Relaxed structures from a DFT study of interstitial H at the coincidence interface of tetragonal MoSi2(110) with Ti-terminated TiN(111)

They can include metastable forms and reference structures, such as a clean host or a free molecule. Learned potentials proposed many of the starting structures, and made any amorphous part.

A slab (HMo24N27Si48Ti36, net moment 4.3 μB), relaxed in r2SCAN with the first 30 atoms held:
136
Lattice="9.0347 0 0 4.4959 7.8367 0 0 0 33.79" pbc="T T F"
N 1.582 0.814 12.535
N 4.575 0.823 12.461
N 7.62 0.825 12.458
N 3.077 3.426 12.525
N 6.094 3.425 12.522
N 9.102 3.429 12.535
N 4.577 6.044 12.522
N 7.598 6.045 12.522
N 10.599 6.021 12.461
Ti 10.594 7.78 13.434
Ti 4.599 2.537 13.63
Ti 3.063 5.188 13.63
Ti 7.581 2.528 13.669
Ti 6.103 5.179 13.734
Ti 9.111 5.2 13.676
Ti 4.539 7.78 13.669
Ti 7.618 7.778 13.676
Ti 1.567 2.552 13.761
Si 3.794 1.313 15.881
Si 8.425 1.291 15.889
Si 6.064 2.585 15.906
Si 10.635 5.1 15.881
Si 3.833 6.436 15.906
Si 8.305 6.454 15.917
Mo 3.84 3.868 16.049
Mo 8.342 3.867 16.03
Mo 6.08 7.774 16.03
Mo 10.596 7.781 15.954
Si 1.594 2.567 16.229
Si 6.069 5.159 16.208
H 4.596 0.819 5.521
Ti 4.587 2.544 6.506
Ti 1.577 2.565 6.501
Ti 7.61 2.562 6.503
Ti 3.08 5.165 6.508
Ti 6.095 5.173 6.508
Ti 9.095 5.165 6.502
Ti 4.576 7.785 6.507
Ti 7.604 7.785 6.506
Ti 10.587 7.798 6.507
N 3.082 1.688 7.611
N 6.099 1.692 7.609
N 9.115 1.69 7.613
N 4.587 4.312 7.609
N 7.597 4.298 7.615
N 10.607 4.299 7.612
N 6.073 6.908 7.61
N 9.095 6.91 7.609
N 12.119 6.904 7.603
Ti 1.585 0.812 8.825
Ti 4.591 0.818 8.816
Ti 7.607 0.814 8.802
Ti 3.085 3.429 8.82
Ti 6.089 3.431 8.818
Ti 9.104 3.43 8.833
Ti 4.581 6.041 8.82
Ti 7.587 6.043 8.819
Ti 10.606 6.042 8.801
N 10.598 7.782 10.046
N 1.577 2.556 10.073
N 4.581 2.565 10.067
N 7.61 2.565 10.066
N 3.078 5.16 10.066
N 6.09 5.171 10.086
N 9.097 5.16 10.065
N 4.586 7.787 10.068
N 7.575 7.786 10.068
Ti 3.086 1.689 11.317
Ti 6.103 1.705 11.27
Ti 9.103 1.684 11.322
Ti 4.595 4.305 11.335
Ti 10.608 4.3 11.316
Ti 9.075 6.899 11.271
Ti 12.122 6.907 11.271
Ti 7.589 4.3 11.35
Ti 6.08 6.905 11.351
Si 2.71 0.593 18.234
Si 7.218 0.592 18.182
Mo 4.967 1.898 18.226
Si 7.223 3.21 18.235
Si 9.472 4.518 18.234
Mo 11.727 5.827 18.226
Si 4.952 7.131 18.235
Si 9.48 7.135 18.187
Mo 9.467 1.895 18.269
Si 2.727 3.224 18.305
Si 4.937 4.504 18.296
Mo 7.229 5.831 18.265
Si 3.853 1.252 20.504
Si 8.356 1.251 20.52
Si 1.559 2.547 20.525
Si 6.083 2.543 20.502
Mo 3.83 3.863 20.519
Mo 8.347 3.863 20.509
Si 6.101 5.178 20.525
Si 10.612 5.182 20.504
Si 3.807 6.473 20.502
Si 8.339 6.474 20.518
Mo 6.078 7.781 20.509
Mo 10.596 7.781 20.499
Si 2.702 0.592 22.775
Si 7.215 0.59 22.772
Mo 4.964 1.904 22.767
Mo 9.48 1.902 22.77
Si 2.709 3.213 22.782
Si 7.228 3.214 22.774
Si 4.951 4.512 22.783
Si 9.467 4.511 22.775
Mo 7.215 5.823 22.77
Mo 11.731 5.821 22.767
Si 4.958 7.133 22.774
Si 9.48 7.135 22.771
Mo 3.83 3.862 25.018
Mo 8.348 3.862 25.016
Mo 6.078 7.781 25.016
Mo 10.595 7.781 25.016
Si 3.854 1.259 25.057
Si 8.37 1.259 25.058
Si 1.558 2.546 25.059
Si 6.076 2.546 25.057
Si 6.103 5.179 25.059
Si 10.619 5.178 25.057
Si 3.806 6.465 25.057
Si 8.325 6.466 25.058
Mo 4.965 1.903 27.209
Mo 9.482 1.903 27.21
Mo 7.213 5.822 27.21
Mo 11.73 5.822 27.209
Si 2.682 0.581 27.292
Si 7.199 0.581 27.292
Si 2.731 3.226 27.293
Si 7.248 3.226 27.293
Si 4.929 4.499 27.293
Si 9.447 4.499 27.292
Si 4.979 7.144 27.292
Si 9.496 7.144 27.292

A slab (HMo24N27Si48Ti36, net moment 4.4 μB), relaxed in r2SCAN with the first 30 atoms held:
136
Lattice="9.0347 0 0 4.4959 7.8367 0 0 0 33.79" pbc="T T F"
N 1.582 0.814 12.535
N 4.575 0.823 12.461
N 7.62 0.825 12.458
N 3.077 3.426 12.525
N 6.094 3.425 12.522
N 9.102 3.429 12.535
N 4.577 6.044 12.522
N 7.598 6.045 12.522
N 10.599 6.021 12.461
Ti 10.594 7.78 13.434
Ti 4.599 2.537 13.63
Ti 3.063 5.188 13.63
Ti 7.581 2.528 13.669
Ti 6.103 5.179 13.734
Ti 9.111 5.2 13.676
Ti 4.539 7.78 13.669
Ti 7.618 7.778 13.676
Ti 1.567 2.552 13.761
Si 3.794 1.313 15.881
Si 8.425 1.291 15.889
Si 6.064 2.585 15.906
Si 10.635 5.1 15.881
Si 3.833 6.436 15.906
Si 8.305 6.454 15.917
Mo 3.84 3.868 16.049
Mo 8.342 3.867 16.03
Mo 6.08 7.774 16.03
Mo 10.596 7.781 15.954
Si 1.594 2.567 16.229
Si 6.069 5.159 16.208
H 12.109 6.912 5.351
Ti 1.582 2.557 6.499
Ti 4.59 2.561 6.502
Ti 7.604 2.556 6.503
Ti 3.082 5.22 6.493
Ti 6.085 5.175 6.504
Ti 9.104 5.172 6.503
Ti 4.537 7.756 6.493
Ti 7.586 7.784 6.501
Ti 10.644 7.758 6.493
N 3.085 1.689 7.608
N 6.095 1.686 7.597
N 9.117 1.685 7.602
N 4.581 4.298 7.603
N 7.598 4.3 7.606
N 10.614 4.295 7.601
N 6.084 6.917 7.604
N 9.095 6.916 7.598
N 12.11 6.911 7.687
Ti 1.581 0.815 8.824
Ti 4.595 0.816 8.801
Ti 7.609 0.833 8.812
Ti 3.081 3.431 8.819
Ti 6.094 3.43 8.816
Ti 9.105 3.429 8.822
Ti 4.594 6.033 8.829
Ti 7.591 6.04 8.817
Ti 10.591 6.031 8.811
N 10.597 7.783 10.046
N 1.577 2.557 10.071
N 4.58 2.564 10.062
N 7.611 2.568 10.068
N 3.078 5.158 10.067
N 6.093 5.171 10.086
N 9.095 5.158 10.066
N 4.588 7.788 10.069
N 7.576 7.786 10.063
Ti 3.088 1.688 11.314
Ti 6.099 1.704 11.272
Ti 9.105 1.684 11.325
Ti 4.594 4.304 11.337
Ti 7.588 4.3 11.346
Ti 10.61 4.298 11.318
Ti 9.074 6.902 11.273
Ti 12.122 6.906 11.27
Ti 6.081 6.906 11.352
Si 2.71 0.594 18.234
Si 7.218 0.592 18.182
Mo 4.967 1.898 18.226
Si 7.223 3.21 18.235
Si 9.472 4.518 18.234
Mo 11.727 5.827 18.226
Si 4.952 7.131 18.235
Si 9.48 7.135 18.187
Mo 9.467 1.895 18.269
Si 2.727 3.224 18.305
Si 4.937 4.504 18.296
Mo 7.229 5.831 18.266
Si 3.853 1.252 20.504
Si 8.356 1.251 20.52
Si 1.559 2.548 20.525
Si 6.083 2.544 20.502
Mo 3.83 3.863 20.519
Mo 8.347 3.863 20.509
Si 6.101 5.178 20.525
Si 10.611 5.182 20.504
Si 3.807 6.474 20.502
Si 8.338 6.474 20.518
Mo 6.078 7.781 20.509
Mo 10.595 7.782 20.499
Si 2.702 0.592 22.775
Si 7.215 0.591 22.772
Mo 4.964 1.905 22.767
Mo 9.48 1.902 22.77
Si 2.709 3.214 22.782
Si 7.228 3.214 22.774
Si 4.951 4.512 22.783
Si 9.467 4.511 22.775
Mo 7.215 5.823 22.77
Mo 11.731 5.821 22.767
Si 4.959 7.133 22.774
Si 9.48 7.135 22.771
Mo 3.83 3.862 25.018
Mo 8.348 3.862 25.016
Mo 6.078 7.781 25.016
Mo 10.595 7.781 25.016
Si 3.854 1.259 25.057
Si 8.37 1.259 25.058
Si 1.558 2.546 25.059
Si 6.076 2.546 25.057
Si 6.103 5.178 25.059
Si 10.619 5.178 25.057
Si 3.806 6.465 25.057
Si 8.325 6.466 25.058
Mo 4.965 1.902 27.209
Mo 9.482 1.902 27.21
Mo 7.213 5.821 27.21
Mo 11.73 5.821 27.209
Si 2.682 0.58 27.292
Si 7.199 0.58 27.292
Si 2.731 3.225 27.293
Si 7.248 3.226 27.293
Si 4.929 4.499 27.293
Si 9.447 4.499 27.292
Si 4.979 7.144 27.293
Si 9.496 7.144 27.292

A slab (HMo24N27Si48Ti36, net moment 5.3 μB), relaxed in r2SCAN with the first 30 atoms held:
136
Lattice="9.0347 0 0 4.4959 7.8367 0 0 0 33.79" pbc="T T F"
N 1.582 0.814 12.535
N 4.575 0.823 12.461
N 7.62 0.825 12.458
N 3.077 3.426 12.525
N 6.094 3.425 12.522
N 9.102 3.429 12.535
N 4.577 6.044 12.522
N 7.598 6.045 12.522
N 10.599 6.021 12.461
Ti 10.594 7.78 13.434
Ti 4.599 2.537 13.63
Ti 3.063 5.188 13.63
Ti 7.581 2.528 13.669
Ti 6.103 5.179 13.734
Ti 9.111 5.2 13.676
Ti 4.539 7.78 13.669
Ti 7.618 7.778 13.676
Ti 1.567 2.552 13.761
Si 3.794 1.313 15.881
Si 8.425 1.291 15.889
Si 6.064 2.585 15.906
Si 10.635 5.1 15.881
Si 3.833 6.436 15.906
Si 8.305 6.454 15.917
Mo 3.84 3.868 16.049
Mo 8.342 3.867 16.03
Mo 6.08 7.774 16.03
Mo 10.596 7.781 15.954
Si 1.594 2.567 16.229
Si 6.069 5.159 16.208
Ti 1.581 2.56 6.502
Ti 4.59 2.564 6.504
Ti 7.603 2.56 6.503
Ti 3.082 5.168 6.504
Ti 6.092 5.173 6.505
Ti 9.096 5.171 6.503
Ti 4.578 7.783 6.503
Ti 7.586 7.779 6.503
Ti 10.602 7.785 6.504
N 3.084 1.688 7.61
N 6.098 1.69 7.606
N 9.114 1.69 7.611
N 4.587 4.301 7.612
N 7.598 4.299 7.613
N 10.607 4.297 7.61
N 6.083 6.913 7.613
N 9.095 6.912 7.607
N 12.109 6.91 7.606
Ti 1.583 0.816 8.828
Ti 4.592 0.818 8.804
Ti 7.609 0.818 8.805
Ti 3.081 3.429 8.823
Ti 6.093 3.43 8.821
Ti 9.104 3.429 8.828
Ti 4.581 6.041 8.821
Ti 7.59 6.04 8.822
Ti 10.603 6.038 8.804
N 10.598 7.782 10.044
N 1.576 2.557 10.074
N 4.581 2.564 10.066
N 7.611 2.566 10.068
N 3.078 5.159 10.066
N 6.09 5.172 10.086
N 9.097 5.159 10.066
N 4.587 7.787 10.068
N 7.576 7.786 10.066
Ti 3.087 1.688 11.317
Ti 6.101 1.704 11.27
Ti 9.103 1.684 11.323
Ti 4.595 4.305 11.336
Ti 10.609 4.3 11.317
Ti 9.075 6.9 11.271
Ti 12.122 6.907 11.27
Ti 7.588 4.3 11.351
Ti 6.08 6.904 11.351
Si 2.71 0.593 18.234
Si 7.218 0.591 18.183
Mo 4.968 1.898 18.225
Si 7.223 3.209 18.235
Si 9.472 4.518 18.234
Mo 11.727 5.827 18.222
Si 4.952 7.131 18.235
Si 9.481 7.135 18.189
Mo 9.467 1.894 18.269
Si 2.727 3.224 18.306
Si 4.936 4.503 18.297
Mo 7.229 5.831 18.266
Si 3.855 1.252 20.505
Si 8.356 1.251 20.521
Si 1.559 2.547 20.525
Si 6.081 2.542 20.503
Mo 3.829 3.865 20.517
Mo 8.347 3.863 20.509
Si 6.101 5.178 20.525
Si 10.613 5.182 20.504
Si 3.806 6.473 20.501
Si 8.339 6.473 20.518
Mo 6.078 7.78 20.509
Mo 10.597 7.778 20.498
Si 2.701 0.592 22.774
Si 7.212 0.592 22.773
Mo 4.964 1.905 22.759
Mo 9.48 1.902 22.772
Si 2.713 3.212 22.783
Si 7.229 3.214 22.774
Si 4.951 4.508 22.784
Si 9.467 4.511 22.774
Mo 7.215 5.823 22.772
Mo 11.731 5.821 22.772
Si 4.958 7.133 22.774
Si 9.48 7.138 22.772
Mo 3.834 3.855 25.026
Mo 8.351 3.865 25.012
Mo 6.074 7.779 25.012
Mo 10.591 7.788 25.024
Si 3.846 1.255 25.053
Si 8.37 1.259 25.062
Si 1.558 2.546 25.063
Si 6.085 2.552 25.054
Si 6.103 5.179 25.063
Si 10.618 5.178 25.052
Si 3.807 6.466 25.052
Si 8.325 6.466 25.062
Mo 9.482 1.903 27.218
Mo 7.213 5.822 27.218
Mo 11.73 5.822 27.202
Si 2.686 0.584 27.286
Si 7.194 0.574 27.301
Mo 4.965 1.903 27.261
Si 2.735 3.232 27.302
Si 7.244 3.224 27.286
Si 4.922 4.499 27.302
Si 9.444 4.498 27.292
Si 4.982 7.146 27.292
Si 9.504 7.145 27.301
H 4.965 1.904 29.011
